Relaxed structures from a DFT study of TiI4 adsorbed on Si-terminated C54-TiSi2(111) precovered with 10.3 Cl per nm²

They can include metastable forms and reference structures, such as a clean host or a free molecule. Learned potentials proposed many of the starting structures, and made any amorphous part.

A slab (Cl14I4Si48Ti25), relaxed in rev-vdW-DF2 with the first 30 atoms held:
91
Lattice="11.8869 0 0 -3.2621 11.4608 0 0 0 27.5" pbc="T T F"
Si 0.07 2.651 6
Si 6.014 2.651 6
Si 2.945 6.471 6
Si 8.889 6.471 6
Si -0.123 10.292 6
Si 5.82 10.292 6
Si 3.042 1.896 6.934
Si 8.986 1.896 6.934
Si -0.026 5.716 6.934
Si 5.917 5.716 6.934
Si 2.849 9.536 6.934
Si 8.792 9.536 6.934
Ti 5.072 0.384 7.256
Ti 11.016 0.384 7.256
Ti 2.004 4.204 7.256
Ti 7.947 4.204 7.256
Ti -1.065 8.024 7.256
Ti 4.879 8.024 7.256
Ti -0.968 3.448 8.19
Ti 4.975 3.448 8.19
Ti 1.907 7.269 8.19
Ti 7.85 7.269 8.19
Ti -1.162 11.089 8.19
Ti 4.782 11.089 8.19
Si 1.062 1.936 8.512
Si 7.005 1.936 8.512
Si 3.937 5.757 8.512
Si 9.88 5.757 8.512
Si 0.868 9.577 8.512
Si 6.812 9.577 8.512
Si 9.96 1.213 9.388
Si 0.932 5.029 9.398
Si -2.136 8.858 9.43
Si 3.979 1.207 9.466
Si 6.887 5.004 9.462
Si 3.78 8.851 9.465
Si 8.64 11.099 9.647
Si 2.897 3.478 9.682
Si 8.879 3.455 9.719
Si -0.195 7.282 9.657
Si 5.785 7.266 9.674
Si 2.718 11.135 9.734
Si -0.043 2.657 10.551
Si -0.207 10.319 10.593
Si 2.83 6.518 10.667
Si 8.831 6.516 10.658
Si 5.758 10.348 10.669
Si 5.986 2.749 10.848
Ti 7.995 1.232 10.968
Ti -1.067 4.948 11.017
Ti 7.7 8.75 10.96
Ti 4.843 5.059 11.088
Ti 1.996 1.165 11.217
Ti 1.89 8.902 11.31
Ti 4.741 8 11.846
Ti 10.906 0.37 11.876
Ti 1.757 4.188 11.858
Si 0.734 6.534 11.928
Ti -1.242 8.009 11.919
Si -2.299 10.262 11.924
Ti 4.939 0.31 12.031
Ti 7.959 4.185 11.999
Si 6.828 6.38 11.994
Si 3.916 2.828 12.065
Si 9.979 2.668 12.185
Si 3.981 10.529 12.208
Si 0.346 2.414 13.107
Si 0.261 9.584 13.248
Si 9.668 5.564 13.337
Si 7.618 1.603 13.4
Cl 6.687 8.155 13.38
Cl 2.858 0.35 13.493
Cl 3.057 8.143 13.501
Si 4.228 5.168 13.605
Cl 2.009 5.271 14.119
Cl 9.637 7.613 14.134
Cl 7.24 11.068 14.205
Si 5.062 11.051 14.316
Cl 5.715 0.606 14.403
Cl 4.168 3.156 14.526
Cl 7.401 3.473 14.454
Cl -1.333 4.809 15.092
Cl 0.64 2.062 15.178
Cl 5.004 6.092 15.337
Cl 0.57 9.297 15.296
Cl 4.768 10.165 16.164
I 8.978 9.846 17.378
I 3.528 1.067 17.771
Ti -0.916 10.528 18.823
I 0.71 8.575 19.044
I -1.76 11.182 21.135

A slab (Cl14I4Si48Ti25), relaxed in rev-vdW-DF2 with the first 30 atoms held:
91
Lattice="11.8869 0 0 -3.2621 11.4608 0 0 0 27.5" pbc="T T F"
Si 0.07 2.651 6
Si 6.014 2.651 6
Si 2.945 6.471 6
Si 8.889 6.471 6
Si -0.123 10.292 6
Si 5.82 10.292 6
Si 3.042 1.896 6.934
Si 8.986 1.896 6.934
Si -0.026 5.716 6.934
Si 5.917 5.716 6.934
Si 2.849 9.536 6.934
Si 8.792 9.536 6.934
Ti 5.072 0.384 7.256
Ti 11.016 0.384 7.256
Ti 2.004 4.204 7.256
Ti 7.947 4.204 7.256
Ti -1.065 8.024 7.256
Ti 4.879 8.024 7.256
Ti -0.968 3.448 8.19
Ti 4.975 3.448 8.19
Ti 1.907 7.269 8.19
Ti 7.85 7.269 8.19
Ti -1.162 11.089 8.19
Ti 4.782 11.089 8.19
Si 1.062 1.936 8.512
Si 7.005 1.936 8.512
Si 3.937 5.757 8.512
Si 9.88 5.757 8.512
Si 0.868 9.577 8.512
Si 6.812 9.577 8.512
Si 3.942 1.237 9.446
Si 9.942 1.187 9.429
Si 0.966 5.016 9.408
Si 6.892 5.01 9.438
Si -2.134 8.83 9.422
Si 3.799 8.833 9.435
Si 8.907 3.437 9.712
Si 2.934 3.493 9.709
Si -0.158 7.248 9.652
Si 5.773 7.272 9.718
Si 2.65 11.147 9.665
Si 8.635 11.091 9.681
Si -0.013 2.671 10.559
Si 8.846 6.487 10.644
Si -0.27 10.313 10.551
Si 5.99 2.737 10.69
Si 5.787 10.334 10.713
Si 2.907 6.574 10.819
Ti -1.025 4.977 10.971
Ti 4.853 5.003 11.038
Ti 7.714 8.719 10.954
Ti 1.745 8.836 11.019
Ti 7.98 1.183 11.104
Ti 2.002 1.14 11.209
Ti 10.938 0.372 11.94
Ti 1.847 4.176 11.911
Ti 7.967 4.154 11.928
Ti -1.202 7.969 11.873
Si 3.64 10.336 11.864
Ti 4.842 0.342 12.034
Si 3.982 2.77 12.042
Si 6.835 6.33 11.952
Ti 4.844 8.086 11.999
Si 0.823 6.527 12.062
Si -2.317 10.189 12.07
Si 10.067 2.749 12.225
Si 0.441 2.382 13.112
Si 6.764 1.773 13.158
Si 0.368 9.485 13.153
Si 9.666 5.484 13.288
Cl 6.948 8.05 13.339
Si 4.25 5.163 13.401
Cl 2.865 0.283 13.499
Si 8.96 0.576 13.507
Cl 1.427 5.514 13.987
Cl 8.496 10.7 14.031
Cl -2.067 7.51 14.143
Cl 4.755 10.04 14.107
Cl 7.125 3.57 14.254
Cl 4.055 7.142 14.297
Cl 5.692 0.648 14.635
Cl 10.295 4.596 15.089
Cl 0.823 2.248 15.189
Cl 4.111 4.082 15.191
Cl 0.904 9.165 15.151
Cl 9.224 1.209 15.477
I 7.153 6.56 16.955
I 8.904 10.298 17.65
I -0.722 6.858 18.084
Ti 8.845 7.858 18.379
I 8.155 7.717 20.827

A slab (Cl14Si48Ti24), relaxed in rev-vdW-DF2 with the first 30 atoms held:
86
Lattice="11.8869 0 0 -3.2621 11.4608 0 0 0 27.5" pbc="T T F"
Si 0.07 2.651 6
Si 6.014 2.651 6
Si 2.945 6.471 6
Si 8.889 6.471 6
Si -0.123 10.292 6
Si 5.82 10.292 6
Si 3.042 1.896 6.934
Si 8.986 1.896 6.934
Si -0.026 5.716 6.934
Si 5.917 5.716 6.934
Si 2.849 9.536 6.934
Si 8.792 9.536 6.934
Ti 5.072 0.384 7.256
Ti 11.016 0.384 7.256
Ti 2.004 4.204 7.256
Ti 7.947 4.204 7.256
Ti -1.065 8.024 7.256
Ti 4.879 8.024 7.256
Ti -0.968 3.448 8.19
Ti 4.975 3.448 8.19
Ti 1.907 7.269 8.19
Ti 7.85 7.269 8.19
Ti -1.162 11.089 8.19
Ti 4.782 11.089 8.19
Si 1.062 1.936 8.512
Si 7.005 1.936 8.512
Si 3.937 5.757 8.512
Si 9.88 5.757 8.512
Si 0.868 9.577 8.512
Si 6.812 9.577 8.512
Si 3.94 1.236 9.445
Si 9.942 1.187 9.429
Si 0.964 5.017 9.407
Si 6.894 5.011 9.438
Si -2.135 8.83 9.423
Si 3.799 8.834 9.434
Si 8.908 3.437 9.713
Si 2.932 3.494 9.704
Si -0.158 7.248 9.651
Si 5.772 7.275 9.719
Si 2.648 11.147 9.662
Si 8.636 11.091 9.683
Si -0.015 2.669 10.559
Si 8.848 6.487 10.646
Si -0.273 10.311 10.552
Si 5.995 2.739 10.686
Si 5.79 10.334 10.713
Si 2.911 6.575 10.821
Ti -1.024 4.975 10.974
Ti 4.852 5 11.034
Ti 7.716 8.72 10.958
Ti 1.744 8.835 11.015
Ti 7.979 1.182 11.1
Ti 2.002 1.14 11.211
Ti 10.942 0.368 11.945
Ti 1.848 4.176 11.908
Ti 7.97 4.155 11.929
Si 6.832 6.33 11.946
Ti -1.201 7.969 11.873
Si 3.64 10.335 11.858
Ti 4.842 0.34 12.031
Si 3.982 2.765 12.03
Ti 4.847 8.088 12.006
Si 0.824 6.527 12.059
Si -2.316 10.188 12.082
Si 10.067 2.746 12.229
Si 6.759 1.774 13.15
Si 0.44 2.383 13.111
Si 0.373 9.482 13.149
Si 9.672 5.478 13.298
Cl 6.95 8.043 13.347
Si 4.254 5.144 13.398
Cl 2.869 0.285 13.498
Si 8.957 0.574 13.495
Cl 1.43 5.518 13.981
Cl -2.067 7.51 14.143
Cl 4.737 10.022 14.082
Cl 8.505 10.702 14.052
Cl 7.123 3.568 14.252
Cl 4.082 7.113 14.311
Cl 5.697 0.643 14.631
Cl 10.281 4.62 15.122
Cl 0.921 9.157 15.142
Cl 0.815 2.26 15.184
Cl 4.094 4.038 15.169
Cl 9.205 1.192 15.47
